Relaxed structures: SnCo3Ge2

One point defect at a time was put into SnCo3Ge2: Ge vacancy; Sn vacancy; Co-on-Sn antisite. The perfect cell has 36 atoms. Its lattice was held, and the atoms relaxed.

A neutral Ge vacancy in SnCo3Ge2 (P6/mmm), 36-atom cell, relaxed in r2SCAN:
{"group": "R32", "cell": {"a": 8.869, "c": 22.682}, "sites": [["Co", "18f", 0, 0.1658, 0.0854], ["Co", "18f", 0.0025, 0.1681, 0.2508], ["Co", "18f", 0.0025, 0.1679, 0.4164], ["Ge", "3b", 0, 0, 0.5], ["Ge", "6c", 0, 0, 0.1682], ["Ge", "6c", 0, 0, 0.3335], ["Ge", "9d", 0, 0.3213, 0], ["Ge", "9e", 0, 0.3337, 0.5], ["Sn", "18f", 0, 0.6702, 0.9192]]}

A neutral Ge vacancy in SnCo3Ge2 (P6/mmm), 36-atom cell, relaxed in PBEsol:
{"group": "R32", "cell": {"a": 8.838, "c": 22.609}, "sites": [["Co", "18f", 0.0001, 0.1652, 0.9148], ["Co", "18f", 0.002, 0.1679, 0.2507], ["Co", "18f", 0.0022, 0.1678, 0.4165], ["Ge", "3b", 0, 0, 0.5], ["Ge", "6c", 0, 0, 0.1681], ["Ge", "6c", 0, 0, 0.3336], ["Ge", "9d", 0, 0.3217, 0], ["Ge", "9e", 0, 0.3339, 0.5], ["Sn", "18f", 0.0001, 0.6697, 0.0801]]}

A neutral Sn vacancy in SnCo3Ge2 (P6/mmm), 36-atom cell, spin-polarized, relaxed in r2SCAN:
{"group": "R-3m", "cell": {"a": 8.869, "c": 22.682}, "sites": [["Co", "9d", 0, 0.5, 0.5], ["Co", "9e", 0, 0.5, 0], ["Co", "18h", 0.0002, 0.5001, 0.1639], ["Co", "18h", 0.0102, 0.5051, 0.6666], ["Ge", "36i", 0.0012, 0.3273, 0.0834], ["Sn", "3b", 0, 0, 0.5], ["Sn", "6c", 0, 0, 0.1661], ["Sn", "6c", 0, 0, 0.3331]]}

A neutral Sn vacancy in SnCo3Ge2 (P6/mmm), 36-atom cell, spin-polarized, relaxed in PBEsol:
{"group": "R-3m", "cell": {"a": 8.838, "c": 22.609}, "sites": [["Co", "9d", 0, 0.5, 0.5], ["Co", "9e", 0, 0.5, 0], ["Co", "18h", 0.0001, 0.5, 0.1637], ["Co", "18h", 0.0016, 0.5008, 0.3335], ["Ge", "36i", 0.0015, 0.327, 0.0827], ["Sn", "3b", 0, 0, 0.5], ["Sn", "6c", 0, 0, 0.1669], ["Sn", "6c", 0, 0, 0.3332]]}

A neutral Co-on-Sn antisite in SnCo3Ge2 (P6/mmm), 36-atom cell, spin-polarized, relaxed in r2SCAN:
{"group": "R-3m", "cell": {"a": 8.869, "c": 22.682}, "sites": [["Co", "3a", 0, 0, 0], ["Co", "9d", 0, 0.5, 0.5], ["Co", "9e", 0, 0.5, 0], ["Co", "18h", 0.0003, 0.5001, 0.1651], ["Co", "18h", 0.0117, 0.5058, "2/3"], ["Ge", "36i", 0.0006, 0.3294, 0.0834], ["Sn", "3b", 0, 0, 0.5], ["Sn", "6c", 0, 0, 0.1656], ["Sn", "6c", 0, 0, 0.3332]]}

A neutral Co-on-Sn antisite in SnCo3Ge2 (P6/mmm), 36-atom cell, spin-polarized, relaxed in PBEsol:
{"group": "R-3m", "cell": {"a": 8.838, "c": 22.609}, "sites": [["Co", "3a", 0, 0, 0], ["Co", "9d", 0, 0.5, 0.5], ["Co", "9e", 0, 0.5, 0], ["Co", "18h", 0.0002, 0.5001, 0.1651], ["Co", "18h", 0.0116, 0.5058, 0.6667], ["Ge", "36i", 0.0005, 0.3298, 0.0831], ["Sn", "3b", 0, 0, 0.5], ["Sn", "6c", 0, 0, 0.1642], ["Sn", "6c", 0, 0, 0.3335]]}
